Relaxed point defects in CoNi3Si4 (Pm)

Each is one defect in a periodic cell, named by the atoms that it adds and removes. Nearby atoms may have rearranged, and its site needn't be the most stable one. Unless it was free, the lattice is the bulk crystal's, which may come from another functional.

Pt in place of one Ni atom (Co8Ni23PtSi32), relaxed in r2SCAN:
64
Lattice="-5.1056 6.5166 -5.6537 -5.1056 -6.5166 -5.6537 -5.1371 -6.5166 5.6553" pbc="T T T"
Ni -10.155 -1.631 -7.812
Si -8.561 -3.269 -7.165
Si -8.586 -0.072 -7.114
Si -11.774 -4.885 -6.277
Si -6.634 -4.885 -6.26
Si -6.682 -1.623 -6.283
Si -6.584 1.631 -6.173
Co -10.218 -3.241 -5.66
Co -5.096 -0.052 -5.644
Co -10.231 -0.01 -5.638
Ni -12.784 -6.531 -5.01
Ni -7.668 -6.508 -4.99
Ni -7.668 -3.262 -4.991
Ni -7.668 0.004 -4.968
Si -4.244 -4.884 -4.461
Si -9.291 -4.885 -4.386
Si -9.28 -1.622 -4.367
Si -4.183 1.63 -4.393
Si -4.157 -1.627 -4.342
Si -4.157 4.889 -4.342
Si -11.054 -6.55 -3.522
Si -5.986 -6.521 -3.493
Si -11.053 -3.219 -3.523
Si -5.986 -3.248 -3.494
Si -5.977 -0.002 -3.484
Si -5.976 3.263 -3.483
Ni -12.718 -8.17 -2.822
Ni -7.605 -8.143 -2.825
Pt -12.749 -4.883 -2.818
Ni -7.61 -4.884 -2.826
Ni -7.605 -1.628 -2.824
Ni -7.608 1.632 -2.825
Ni -10.162 -8.146 -2.166
Ni -10.141 -4.885 -2.157
Ni -5.077 -4.885 -2.167
Ni -10.161 -1.623 -2.165
Ni -5.05 -1.623 -2.158
Ni -5.043 1.63 -2.172
Si -8.577 -9.77 -1.514
Si -8.579 -6.518 -1.508
Si -8.579 -3.253 -1.508
Si -3.481 -3.18 -1.459
Si -8.576 -0.001 -1.514
Si -3.455 0.015 -1.51
Si -6.69 -8.132 -0.622
Si -6.676 -4.886 -0.613
Si -6.69 -1.638 -0.621
Si -1.575 -1.631 -0.628
Co -10.241 -9.711 -0.007
Co -10.233 -3.204 0.011
Co -5.126 -3.244 0.015
Co -10.24 -0.058 -0.006
Co -5.113 -0.012 -0.006
Ni -7.679 -9.755 0.644
Ni -7.685 -6.503 0.671
Ni -7.686 -3.268 0.671
Ni -2.562 -3.259 0.687
Si -4.193 -4.885 1.276
Si -4.175 -1.632 1.287
Si -5.993 -6.507 2.167
Si -5.993 -3.265 2.167
Ni -7.612 -8.118 2.833
Ni -7.627 -4.885 2.829
Ni -5.055 -4.886 3.492
